Relaxed structures from a DFT study of interstitial H near the interface of SiO2 on Si0.75Ge0.25(001) strained to Si

They can include metastable forms and reference structures, such as a clean host or a free molecule. Learned potentials proposed many of the starting structures, and made any amorphous part.

A periodic cell (Ge20H7O69Si113, net moment 1 μB), relaxed in r2SCAN:
209
Lattice="10.8886 0 0 0 10.8886 0 0.5327 0.1803 30.2467" pbc="T T T"
O 2.837 8.175 0.194
O 8.328 2.701 0.25
Si 1.255 1.24 0.632
Si 1.659 7.107 0.613
Si 4.014 9.253 0.619
Si 7.233 1.551 0.694
Si 4.434 4.075 0.733
Si 7.442 7.358 0.747
Si 9.12 9.1 0.703
Si 9.464 3.772 0.778
Si 2.849 0.024 1.894
Si 2.845 5.435 1.88
Si 8.334 5.509 1.941
Si 0.086 8.223 1.965
Si 5.604 8.162 1.997
Si 0.084 2.61 2.131
Si 5.696 2.699 2.104
Si 8.283 10.844 2.068
Si 4.205 1.355 3.321
Si 1.518 4.066 3.302
Si 4.215 6.77 3.297
Si 1.493 9.564 3.303
Si 7.018 4.135 3.377
Si 9.703 6.8 3.354
Si 6.871 9.547 3.409
Si 9.625 1.288 3.462
Si 2.884 2.745 4.704
Ge 0.151 5.408 4.745
Si 2.875 8.184 4.665
Si 8.313 8.18 4.712
Si 8.334 2.752 4.772
Ge 5.558 5.429 4.754
Ge 0.137 10.83 4.809
Ge 5.511 10.891 4.797
Ge 1.522 1.392 6.138
Si 4.205 4.064 6.144
Ge 1.54 6.83 6.118
Ge 6.958 6.835 6.141
Ge 6.942 1.405 6.156
Si 9.679 4.06 6.168
Si 4.164 9.495 6.151
Si 9.633 9.481 6.168
Si 5.564 2.752 7.549
Si 2.883 5.443 7.533
Si 8.32 5.429 7.521
Si 5.556 8.186 7.535
Si 11.018 8.156 7.529
Si 2.852 10.877 7.535
Si 8.307 10.884 7.536
Si 0.14 2.726 7.558
Si 4.196 1.384 8.866
Si 9.649 1.37 8.906
Si 1.529 4.07 8.887
Si 6.963 4.084 8.891
Si 4.215 6.824 8.905
Si 9.663 6.797 8.875
Si 1.489 9.516 8.883
Si 6.932 9.535 8.886
Si 8.307 8.165 10.224
Si 2.897 2.743 10.276
Si 8.313 2.748 10.289
Ge 5.588 5.439 10.292
Ge 11.019 5.409 10.269
Si 2.862 8.201 10.273
Ge 5.54 10.913 10.267
Ge 11.007 10.863 10.296
Si 9.609 9.478 11.646
Ge 1.543 1.376 11.677
Ge 6.904 1.424 11.695
Si 4.234 4.073 11.694
Si 9.667 4.07 11.696
Ge 1.525 6.798 11.668
Ge 6.987 6.834 11.697
Si 4.178 9.57 11.674
Si 11.048 2.728 13.048
Si 10.951 8.108 13.01
Si 5.564 8.241 12.998
Si 8.235 10.834 12.985
Si 2.924 5.443 13.066
Si 8.348 5.436 13.099
Si 2.872 10.908 13.131
Si 5.558 2.791 13.163
Si 9.611 1.304 14.25
Si 1.436 9.435 14.313
Si 1.563 4.073 14.399
Si 4.273 6.896 14.375
Si 6.889 9.537 14.42
Si 4.204 1.424 14.547
Si 6.99 4.148 14.513
Si 9.659 6.806 14.499
Si 10.915 10.768 15.576
Si 8.39 2.665 15.716
Si 2.818 8.172 15.713
Ge 11.106 5.423 15.824
Ge 5.785 5.768 15.845
Si 8.283 8.234 15.792
Si 3.055 2.996 15.913
Ge 5.589 10.92 15.901
O 1.104 0.913 16.254
Si 10.109 3.619 16.987
Si 4.224 4.618 17.075
Si 1.824 6.59 17.139
Si 3.972 9.626 17.108
Si 9.438 9.769 17.082
Si 7.306 1.164 17.151
Si 0.858 2.015 17.422
O 2.362 2.638 17.409
Ge 6.947 7.213 17.491
O 3.039 5.613 17.642
O 8.384 10.912 17.629
H 3.031 10.565 17.779
O 5.022 3.966 18.326
O 6.788 1.994 18.447
H 9.71 3.982 18.357
O 10.016 8.973 18.384
O 1.12 7.228 18.455
Si 5.361 8.603 18.644
O 0.399 1.217 18.739
O 7.572 4.465 19.024
Si 6.333 3.411 19.091
O 9.6 6.431 19.153
Si 10.636 7.693 19.176
Si 8.021 6.013 19.32
O 5.963 9.91 19.446
O 4.79 7.575 19.786
Si 10.969 1.288 20.328
O 9.366 1.237 20.597
O 5.885 3.168 20.601
O 11.008 8.19 20.66
O 0.72 2.665 20.853
O 7.695 6.276 20.879
Si 5.671 10.493 20.949
O 4.659 0.862 20.972
O 0.724 10.824 20.959
O 3.295 3.064 21.193
Si 4.602 7.738 21.406
O 7.064 0.136 21.531
Si 4.736 2.41 21.458
O 1.626 5.039 21.65
Si 10.917 9.506 21.614
O 3.073 7.342 21.749
Si 8.626 0.392 21.793
Si 1.82 3.416 21.773
O 4.97 9.278 21.767
O 9.347 9.827 21.843
O 5.579 6.761 22.227
Si 7.053 6.112 22.369
Si 2.348 6.153 22.586
O 6.959 4.57 22.852
O 5.199 2.573 22.994
O 0.763 9.218 23.003
O 8.834 1.229 23.138
O 1.578 2.854 23.262
O 3.506 5.35 23.38
O 7.927 6.929 23.431
O 1.322 6.768 23.663
Si 6.215 3.517 23.85
H 2.01 3.258 24.023
Si 0.662 8.146 24.209
O 10.038 7.873 24.616
Si 8.238 1.293 24.656
O 7.222 2.579 24.671
O 5.354 4.38 24.925
Si 3.951 5.171 24.915
Si 8.557 7.302 24.88
H 5.535 9.978 24.974
O 7.646 10.791 25.076
O 2.762 4.239 25.528
O 1.448 8.737 25.468
O 9.489 1.698 25.603
O 8.74 5.896 25.721
O 4.067 6.574 25.673
O 7.68 8.368 25.656
Si 6.627 9.65 25.924
H 3.015 10.498 26.374
O 0.761 2.835 26.48
O 5.516 8.577 26.759
Si 2.15 9.383 26.767
Si 10.149 2.369 26.875
Si 2.034 3.72 26.863
Si 4.418 7.494 26.983
Si 8.92 5.3 27.203
O 9.317 3.718 27.283
O 6.889 10.479 27.399
O 3.015 8.192 27.467
O 3.072 2.799 27.666
O 5.532 3.87 27.823
O 1.617 4.996 27.759
O 1.006 9.975 27.774
O 7.531 5.541 27.998
O 10.108 6.136 27.978
O 10.288 1.252 28.076
O 4.933 6.429 28.122
O 5.015 1.275 28.233
Si 4.495 2.771 28.396
Si 6.017 5.291 28.453
Si 6.136 0.184 28.653
Si 0.533 5.619 28.766
Si 10.929 10.807 28.752
O 9.818 9.781 29.384
O 7.177 0.991 29.632
O 1.299 6.783 29.59
H 7.633 7.328 29.572
O 5.34 9.969 29.564
H 2.266 2.321 29.838
O 10.925 4.461 29.792
O 4.269 3.185 29.962
O 0.837 0.331 30.117
O 5.997 5.167 30.092

A periodic cell (Ge20H7O69Si113, charge -1), relaxed in r2SCAN:
209
Lattice="10.8886 0 0 0 10.8886 0 0.5327 0.1803 30.2467" pbc="T T T"
O 2.791 8.214 0.172
O 8.308 2.73 0.259
Si 4.399 4.133 0.647
Si 1.634 7.112 0.593
Si 3.901 9.346 0.638
Si 1.275 1.3 0.698
Si 7.449 7.407 0.731
Si 9.14 9.141 0.719
Si 7.226 1.599 0.785
Si 9.434 3.8 0.815
Si 2.798 5.429 1.844
Si 8.311 5.549 1.946
Si 5.572 8.222 1.92
Si 2.799 0.057 1.987
Si 0.079 8.225 1.96
Si 5.667 2.794 2.079
Si 8.281 10.869 2.09
Si 10.914 2.617 2.166
Si 4.196 6.792 3.245
Si 4.202 1.413 3.332
Si 1.489 4.074 3.307
Si 1.451 9.565 3.349
Si 6.997 4.177 3.396
Si 9.687 6.82 3.364
Si 6.843 9.559 3.395
Si 9.601 1.29 3.517
Si 2.862 8.181 4.646
Si 2.862 2.769 4.708
Ge 0.127 5.417 4.745
Ge 5.523 5.465 4.737
Si 8.285 8.195 4.701
Si 8.302 2.77 4.775
Ge 0.108 10.831 4.842
Ge 5.5 10.913 4.783
Ge 1.512 1.399 6.148
Si 4.184 4.085 6.147
Ge 1.529 6.834 6.117
Ge 6.937 6.847 6.141
Si 4.148 9.502 6.135
Ge 6.923 1.414 6.166
Si 9.657 4.065 6.174
Si 9.598 9.48 6.185
Si 5.538 2.758 7.539
Si 2.86 5.447 7.532
Si 8.295 5.432 7.514
Si 5.537 8.196 7.525
Si 10.996 8.152 7.52
Si 2.838 10.873 7.526
Si 8.282 10.887 7.54
Si 11.008 2.727 7.554
Si 4.181 1.378 8.865
Si 9.632 1.365 8.909
Si 1.51 4.067 8.889
Si 6.943 4.078 8.89
Si 4.199 6.825 8.902
Si 9.646 6.788 8.874
Si 1.471 9.508 8.877
Si 6.91 9.534 8.891
Si 8.29 8.156 10.215
Si 2.877 2.732 10.265
Si 8.291 2.738 10.283
Ge 5.565 5.428 10.283
Ge 10.997 5.398 10.265
Si 2.843 8.192 10.264
Ge 5.52 10.906 10.267
Ge 10.988 10.85 10.287
Si 9.595 9.461 11.643
Ge 1.529 1.358 11.671
Ge 6.891 1.405 11.702
Si 4.217 4.053 11.691
Si 9.65 4.05 11.693
Ge 1.512 6.781 11.665
Ge 6.973 6.817 11.687
Si 4.159 9.555 11.671
Si 11.032 2.703 13.037
Si 10.938 8.089 13.004
Si 5.548 8.219 12.982
Si 8.226 10.812 12.987
Si 2.906 5.417 13.061
Si 8.33 5.412 13.087
Si 2.854 10.888 13.125
Si 5.533 2.765 13.162
Si 9.612 1.275 14.255
Si 1.421 9.416 14.314
Si 1.548 4.036 14.396
Si 4.265 6.869 14.362
Si 6.874 9.504 14.412
Si 6.975 4.117 14.503
Si 9.65 6.773 14.485
Si 4.18 1.392 14.556
Si 10.897 10.73 15.591
Si 8.37 2.629 15.706
Si 2.806 8.138 15.697
Ge 11.084 5.378 15.814
Ge 5.767 5.728 15.832
Si 8.265 8.186 15.774
Si 3.014 2.948 15.931
Ge 5.569 10.878 15.897
O 1.07 0.832 16.352
Si 10.083 3.578 16.986
Si 7.29 1.12 17.137
Si 4.205 4.575 17.059
Si 1.813 6.547 17.109
Si 3.966 9.566 17.113
Si 9.409 9.715 17.069
O 2.317 2.605 17.434
Si 0.815 1.97 17.481
Ge 6.958 7.15 17.481
O 3.028 5.579 17.63
O 8.368 10.868 17.627
H 3.038 10.498 17.809
O 5.009 3.927 18.31
H 9.67 3.957 18.347
O 6.777 1.952 18.435
O 1.11 7.186 18.424
O 9.993 8.918 18.373
Si 5.392 8.549 18.621
O 0.339 1.221 18.828
Si 6.309 3.363 19.082
O 7.547 4.417 19.051
O 9.596 6.369 19.135
Si 10.626 7.634 19.149
Si 8.017 5.961 19.342
O 5.953 9.878 19.426
O 4.897 7.499 19.78
Si 10.908 1.252 20.421
O 5.833 3.09 20.578
O 11.027 8.113 20.632
O 9.31 1.255 20.746
O 4.566 0.8 20.926
O 7.741 6.219 20.91
Si 5.61 10.457 20.915
O 0.67 2.618 20.957
O 0.625 10.76 21.035
O 3.248 3.025 21.185
Si 4.679 2.343 21.428
Si 4.675 7.666 21.393
O 6.966 0.163 21.533
Si 10.793 9.4 21.592
O 9.198 9.688 21.597
O 1.601 5.002 21.705
O 3.146 7.234 21.672
O 4.953 9.23 21.746
Si 8.541 0.263 21.8
Si 1.799 3.38 21.824
O 5.654 6.748 22.269
Si 7.116 6.041 22.42
Si 2.417 6.107 22.575
O 6.912 4.461 22.775
O 5.153 2.474 22.967
O 0.462 9.101 23.05
O 8.77 0.81 23.291
O 1.615 2.816 23.32
O 3.56 5.255 23.346
O 7.994 6.713 23.54
O 1.525 6.819 23.689
Si 6.188 3.43 23.79
H 2.033 3.262 24.066
H 8.622 8.779 24.107
Si 0.727 8.095 24.291
O 7.203 2.467 24.586
Si 8.111 1.133 24.73
O 5.357 4.272 24.901
Si 3.983 5.11 24.893
Si 8.682 7.487 24.895
O 10.343 7.511 25.024
O 1.634 8.931 25.331
O 7.223 10.77 25.255
O 2.767 4.24 25.542
O 4.141 6.551 25.589
O 9.34 1.476 25.724
O 8.612 5.934 25.759
O 5.437 8.866 26.012
O 7.942 8.288 26.223
Si 6.924 9.52 26.265
O 0.759 2.738 26.365
H 3.034 10.734 26.388
Si 4.564 7.673 26.684
Si 2.246 9.536 26.689
Si 10.143 2.309 26.841
Si 2.018 3.626 26.834
O 9.36 3.687 27.176
Si 8.925 5.287 27.162
O 3.231 8.373 27.302
O 3.08 2.684 27.609
O 5.25 4.217 27.678
O 1.068 9.974 27.732
O 6.893 10.217 27.746
O 1.598 4.851 27.792
O 5.393 6.879 27.841
O 5.343 1.506 27.973
O 10.132 6.083 27.962
O 10.353 1.255 28.082
O 7.603 5.345 28.123
Si 4.542 2.877 28.258
Si 6.031 5.485 28.359
Si 6.098 0.292 28.744
Si 11.026 10.819 28.748
Si 0.537 5.575 28.766
O 9.918 9.818 29.406
O 1.348 6.763 29.523
H 7.703 7.347 29.545
O 5.014 10.285 29.562
O 7.146 0.992 29.753
O 10.928 4.475 29.85
O 4.417 3.142 29.859
O 0.999 0.379 30.048
H 2.359 2.467 30.017
O 5.766 5.392 29.976

A periodic cell (Ge20H7O69Si113, charge -1), relaxed in r2SCAN:
209
Lattice="10.8886 0 0 0 10.8886 0 0.5327 0.1803 30.2467" pbc="T T T"
O 8.345 2.698 0.243
O 2.839 8.188 0.165
Si 4.421 4.093 0.63
Si 1.684 7.086 0.594
Si 3.963 9.313 0.618
Si 1.294 1.265 0.685
Si 7.27 1.547 0.744
Si 7.47 7.369 0.75
Si 9.165 9.091 0.737
Si 9.461 3.764 0.834
Si 2.833 5.399 1.842
Si 5.6 8.195 1.935
Si 2.842 0.035 1.953
Si 5.701 2.75 2.043
Si 8.335 5.514 1.955
Si 0.115 8.19 1.958
Si 8.31 10.838 2.085
Si 0.06 2.585 2.17
Si 4.218 6.768 3.25
Si 4.225 1.398 3.314
Si 1.511 4.06 3.306
Si 1.484 9.551 3.329
Si 7.01 4.143 3.384
Si 9.71 6.8 3.365
Si 6.866 9.546 3.398
Si 9.623 1.267 3.514
Si 2.881 8.169 4.64
Si 2.886 2.757 4.701
Ge 0.149 5.404 4.747
Ge 5.545 5.441 4.734
Si 8.308 8.184 4.702
Si 8.321 2.753 4.768
Ge 0.137 10.813 4.833
Ge 5.518 10.907 4.776
Ge 1.525 1.397 6.141
Si 4.196 4.08 6.148
Ge 1.54 6.835 6.115
Ge 6.95 6.841 6.136
Si 4.159 9.502 6.126
Ge 6.935 1.412 6.163
Si 9.667 4.06 6.168
Si 9.616 9.477 6.183
Si 11.019 2.73 7.548
Si 5.553 2.76 7.54
Si 8.308 5.432 7.511
Si 2.872 5.452 7.53
Si 5.545 8.2 7.515
Si 11.009 8.153 7.522
Si 2.85 10.875 7.52
Si 8.296 10.891 7.535
Si 4.186 1.386 8.86
Si 9.637 1.379 8.907
Si 1.512 4.08 8.885
Si 6.95 4.091 8.891
Si 4.201 6.843 8.898
Si 9.652 6.795 8.873
Si 1.48 9.52 8.876
Si 6.913 9.544 8.883
Si 8.292 8.171 10.205
Si 2.884 2.751 10.255
Si 8.298 2.756 10.288
Ge 11.001 5.412 10.27
Ge 5.573 5.457 10.275
Si 2.845 8.208 10.272
Ge 5.521 10.917 10.264
Ge 10.996 10.869 10.281
Si 9.59 9.486 11.625
Ge 1.531 1.386 11.663
Ge 6.88 1.433 11.697
Si 4.21 4.096 11.673
Si 9.649 4.078 11.706
Ge 1.5 6.81 11.679
Ge 6.971 6.849 11.689
Si 4.158 9.577 11.681
Si 11.041 2.73 13.038
Si 10.912 8.124 13.007
Si 5.548 8.246 12.998
Si 8.218 10.832 12.965
Si 5.528 2.824 13.14
Si 2.904 5.448 13.065
Si 8.324 5.454 13.096
Si 2.849 10.924 13.125
Si 9.602 1.297 14.224
Si 1.398 9.455 14.306
Si 1.548 4.073 14.408
Si 4.264 6.891 14.379
Si 6.885 9.539 14.417
Si 4.171 1.47 14.527
Si 6.958 4.167 14.506
Si 9.617 6.83 14.512
Si 10.868 10.766 15.588
Si 8.384 2.679 15.66
Si 2.793 8.185 15.677
Ge 5.6 0.102 15.83
Ge 11.079 5.436 15.804
Si 8.22 8.221 15.845
Ge 5.76 5.764 15.88
Si 3.015 2.996 15.958
O 1.012 0.935 16.296
Si 10.048 3.656 16.982
Si 3.939 9.733 16.965
Si 7.3 1.22 17.12
Si 4.194 4.62 17.12
Si 1.795 6.608 17.115
Si 9.384 9.774 17.103
O 2.29 2.639 17.444
Si 0.775 2.036 17.465
O 2.989 5.619 17.636
Ge 6.882 7.209 17.581
H 2.996 10.668 17.635
O 8.348 10.948 17.632
H 9.531 4.04 18.306
O 6.808 2.115 18.378
O 4.978 4.03 18.415
O 1.047 7.238 18.404
O 9.962 9.003 18.427
Si 5.223 8.678 18.519
O 11.19 1.236 18.785
Si 6.291 3.443 19.161
O 9.531 6.442 19.151
Si 10.58 7.682 19.165
O 7.487 4.536 19.266
O 5.864 9.905 19.421
Si 7.962 6.087 19.545
O 4.347 7.74 19.523
Si 10.904 1.222 20.379
O 5.827 2.953 20.604
O 9.309 1.157 20.714
O 11.021 8.123 20.651
O 0.657 2.576 20.952
Si 5.616 10.32 20.982
O 0.679 10.75 20.971
O 7.838 6.456 21.094
Si 4.493 7.548 21.141
O 4.599 0.676 21.171
O 3.252 2.9 21.265
Si 4.705 2.261 21.526
O 5.489 6.356 21.456
Si 10.907 9.41 21.62
O 7.023 10.841 21.558
O 1.608 4.917 21.711
O 2.991 7.245 21.684
O 5.023 9.001 21.716
Si 8.569 0.229 21.837
Si 1.792 3.299 21.844
O 9.333 9.695 21.865
Si 6.874 6.256 22.535
Si 2.354 6.067 22.577
O 6.944 4.611 22.884
O 5.216 2.522 23.037
O 0.742 9.135 23.02
O 8.72 0.954 23.265
O 1.559 2.757 23.346
O 3.542 5.301 23.368
O 8.199 6.911 23.454
H 5.969 6.832 23.599
O 1.379 6.698 23.699
Si 6.217 3.541 23.831
H 2.002 3.198 24.08
Si 0.771 8.091 24.249
Si 8.082 1.22 24.717
O 7.23 2.586 24.675
Si 3.949 5.121 24.907
Si 8.723 7.213 24.919
O 10.224 7.805 24.876
O 5.332 4.313 24.96
O 7.175 10.815 25.147
O 1.67 8.755 25.406
O 2.74 4.204 25.525
O 9.326 1.433 25.74
O 4.021 6.537 25.671
O 8.751 5.814 25.785
O 7.939 8.344 25.825
O 5.429 8.832 25.969
Si 6.895 9.535 26.114
H 2.992 10.697 26.325
O 0.78 2.665 26.391
Si 4.571 7.655 26.696
Si 2.266 9.483 26.711
Si 2.052 3.559 26.829
Si 10.168 2.223 26.859
O 9.393 3.6 27.239
Si 8.997 5.182 27.236
O 3.301 8.405 27.383
O 3.146 2.62 27.563
O 6.953 10.162 27.631
O 5.318 4.159 27.677
O 1.087 9.917 27.749
O 1.648 4.764 27.822
O 5.467 6.848 27.798
O 5.401 1.446 27.969
O 10.201 6.021 27.963
O 10.361 1.17 28.09
O 7.644 5.331 28.111
Si 4.594 2.82 28.242
Si 6.061 5.446 28.348
Si 6.186 0.219 28.692
Si 0.608 5.52 28.791
Si 11.041 10.748 28.77
O 9.934 9.74 29.409
O 1.414 6.726 29.511
O 5.131 10.195 29.529
H 7.715 7.327 29.562
O 7.251 0.918 29.687
O 4.433 3.105 29.837
O 10.964 4.451 29.876
H 2.347 2.413 29.963
O 5.786 5.361 29.958
O 0.998 0.324 30.071

A periodic cell (Ge20H7O69Si113, charge -1), relaxed in r2SCAN:
209
Lattice="10.8886 0 0 0 10.8886 0 0.5327 0.1803 30.2467" pbc="T T T"
O 2.834 8.209 0.174
O 8.341 2.722 0.253
Si 4.424 4.126 0.62
Si 1.678 7.112 0.608
Si 3.948 9.336 0.647
Si 1.303 1.284 0.709
Si 9.162 9.12 0.736
Si 7.264 1.576 0.761
Si 9.46 3.79 0.836
Si 7.47 7.393 0.751
Si 2.832 5.418 1.843
Si 5.599 8.211 1.941
Si 2.835 0.048 1.987
Si 5.694 2.779 2.048
Si 8.333 5.535 1.961
Si 0.107 8.213 1.967
Si 8.305 10.858 2.092
Si 0.059 2.609 2.174
Si 4.229 1.413 3.327
Si 1.516 4.072 3.312
Si 4.22 6.779 3.255
Si 1.477 9.559 3.35
Si 7.011 4.158 3.392
Si 9.711 6.813 3.372
Si 6.867 9.556 3.406
Si 9.626 1.282 3.518
Si 2.88 8.171 4.648
Si 2.885 2.763 4.71
Ge 5.544 5.449 4.741
Si 8.307 8.189 4.709
Si 8.319 2.759 4.774
Ge 0.15 5.411 4.751
Ge 0.13 10.823 4.845
Ge 5.519 10.913 4.786
Ge 1.545 6.832 6.122
Ge 6.953 6.84 6.143
Si 4.162 9.499 6.134
Ge 1.528 1.396 6.15
Ge 6.94 1.411 6.171
Si 4.2 4.08 6.154
Si 9.671 4.06 6.172
Si 9.616 9.476 6.191
Si 5.553 2.753 7.545
Si 2.873 5.444 7.536
Si 8.309 5.425 7.517
Si 11.011 8.147 7.525
Si 5.546 8.191 7.523
Si 2.85 10.867 7.527
Si 8.295 10.883 7.543
Si 11.018 2.724 7.554
Si 4.191 1.373 8.865
Si 9.64 1.366 8.914
Si 1.516 4.066 8.889
Si 6.954 4.077 8.896
Si 4.207 6.825 8.906
Si 9.658 6.784 8.876
Si 1.481 9.505 8.883
Si 6.916 9.531 8.889
Si 8.294 8.153 10.208
Si 2.881 2.727 10.26
Si 8.297 2.736 10.292
Ge 5.572 5.428 10.285
Ge 11.005 5.396 10.271
Si 2.85 8.19 10.274
Ge 10.994 10.848 10.287
Ge 5.525 10.903 10.27
Si 9.587 9.465 11.635
Ge 1.532 1.357 11.668
Ge 6.888 1.406 11.71
Si 4.217 4.05 11.683
Si 9.656 4.052 11.701
Ge 1.512 6.784 11.677
Ge 6.979 6.821 11.687
Si 4.164 9.557 11.681
Si 11.034 2.695 13.04
Si 10.922 8.099 12.999
Si 5.562 8.225 12.987
Si 8.222 10.81 12.991
Si 2.909 5.406 13.058
Si 8.33 5.416 13.09
Si 2.852 10.894 13.13
Si 5.522 2.766 13.167
Si 9.606 1.272 14.258
Si 4.277 6.859 14.344
Si 1.398 9.433 14.305
Si 1.553 4.022 14.397
Si 6.876 9.513 14.433
Si 6.972 4.116 14.497
Si 9.636 6.791 14.49
Si 4.168 1.399 14.573
Si 2.79 8.126 15.636
Si 10.886 10.74 15.615
Si 8.359 2.628 15.701
Ge 11.074 5.374 15.777
Ge 5.771 5.724 15.832
Si 8.263 8.201 15.811
Ge 5.56 10.89 15.913
Si 2.992 2.939 15.972
O 1.038 0.874 16.357
Si 10.057 3.608 16.974
Si 4.207 4.578 17.064
Si 1.807 6.541 17.051
Si 3.917 9.556 17.052
Si 9.405 9.737 17.117
Si 7.278 1.145 17.168
Si 0.763 1.99 17.513
O 2.276 2.618 17.468
Ge 6.934 7.163 17.508
O 3.026 5.595 17.6
O 8.343 10.881 17.643
H 2.976 10.479 17.745
O 5.029 3.995 18.333
H 9.604 4.039 18.305
O 1.085 7.193 18.336
O 6.787 2.029 18.439
O 9.997 8.95 18.42
Si 5.293 8.543 18.59
O 11.093 1.247 18.818
Si 6.315 3.418 19.126
O 7.548 4.484 19.162
O 9.608 6.429 19.22
Si 10.675 7.668 19.165
O 5.798 9.908 19.338
Si 8.027 6.032 19.399
O 4.773 7.52 19.766
Si 10.844 1.217 20.453
O 5.798 3.152 20.607
O 0.37 8.126 20.591
O 9.341 1.044 20.919
O 0.638 2.627 20.902
Si 5.627 10.51 20.855
O 0.828 10.798 20.933
O 4.55 0.832 20.974
O 7.739 6.354 20.969
O 7.031 0.261 21.209
O 3.23 3.034 21.268
Si 4.593 7.734 21.377
Si 4.676 2.369 21.465
Si 11.043 9.449 21.528
O 1.58 5.023 21.607
O 3.069 7.325 21.737
O 4.984 9.269 21.714
O 9.462 9.576 21.659
Si 1.735 3.391 21.785
Si 8.437 10.841 22.048
O 5.54 6.748 22.229
Si 7.023 6.145 22.415
Si 2.334 6.119 22.529
O 6.965 4.58 22.84
O 5.201 2.539 22.995
O 0.853 9.192 22.969
H 7.69 9.871 22.968
O 8.777 0.993 23.321
O 1.473 2.916 23.308
O 3.473 5.282 23.327
O 7.744 6.953 23.613
O 1.349 6.723 23.656
Si 6.208 3.517 23.812
H 1.963 3.326 24.026
Si 0.691 8.116 24.146
O 10.046 7.823 24.488
Si 8.107 1.255 24.735
O 7.221 2.62 24.684
O 5.342 4.392 24.879
Si 3.931 5.158 24.857
Si 8.614 7.284 24.926
O 7.155 10.922 25.274
O 2.76 4.258 25.545
O 4.058 6.611 25.546
O 1.396 8.664 25.484
O 9.312 1.496 25.805
O 8.78 5.89 25.768
O 7.966 8.421 25.895
O 5.445 8.867 25.956
H 2.855 10.643 26.103
Si 6.89 9.604 26.159
O 0.777 2.727 26.399
Si 4.55 7.696 26.641
Si 2.16 9.473 26.646
Si 2.053 3.608 26.837
Si 10.171 2.288 26.89
Si 8.997 5.252 27.232
O 9.401 3.678 27.256
O 3.254 8.432 27.287
O 3.138 2.658 27.568
O 5.327 4.173 27.65
O 6.921 10.146 27.706
O 1.644 4.817 27.825
O 5.395 6.86 27.761
O 1.095 9.989 27.763
O 5.388 1.462 27.968
O 10.196 6.089 27.97
O 10.386 1.251 28.137
O 7.62 5.416 28.062
Si 4.594 2.843 28.234
Si 6.036 5.481 28.319
Si 6.162 0.248 28.725
Si 0.599 5.564 28.796
Si 11.044 10.805 28.791
O 9.932 9.787 29.413
O 1.405 6.763 29.523
H 7.714 7.342 29.566
O 5.092 10.252 29.568
O 7.231 0.958 29.706
O 4.441 3.137 29.828
O 10.947 4.486 29.869
O 5.777 5.392 29.931
H 2.372 2.421 29.985
O 1.001 0.343 30.104
